Relaxed crystal structures

AgAsS2 (C2/c), relaxed in r2SCAN+rVV10:
{"group": "C2/c", "cell": {"a": 15.152, "b": 7.788, "c": 17.163, "beta": 100.93}, "sites": [["Ag", "4e", 0, 0.1104, 0.25], ["Ag", "4e", 0, 0.6297, 0.25], ["Ag", "8f", 0.0692, 0.1199, 0.5807], ["Ag", "8f", 0.1433, 0.3794, 0.407], ["As", "8f", 0.0927, 0.3781, 0.0859], ["As", "8f", 0.1719, 0.1196, 0.9208], ["As", "8f", 0.2471, 0.1405, 0.2354], ["S", "8f", 0.003, 0.4093, 0.8991], ["S", "8f", 0.068, 0.0899, 0.4142], ["S", "8f", 0.1252, 0.3288, 0.2226], ["S", "8f", 0.1416, 0.1576, 0.7849], ["S", "8f", 0.207, 0.4377, 0.5712], ["S", "8f", 0.2176, 0.0344, 0.1124]]}

LiAcS2 (P21/c), relaxed in r2SCAN+rVV10:
{"group": "P2_1/c", "cell": {"a": 7.058, "b": 7.608, "c": 7.126, "beta": 101.42}, "sites": [["Li", "4e", 0.168, 0.1474, 0.1862], ["Ac", "4e", 0.2991, 0.5668, 0.1962], ["S", "4e", 0.0742, 0.6281, 0.7924], ["S", "4e", 0.4078, 0.2369, 0.9859]]}

KDyS2 (R-3m), relaxed in r2SCAN+rVV10:
{"group": "R-3m", "cell": {"a": 4.016, "c": 21.797}, "sites": [["K", "3a", 0, 0, 0], ["Dy", "3b", 0, 0, 0.5], ["S", "6c", 0, 0, 0.2347]]}
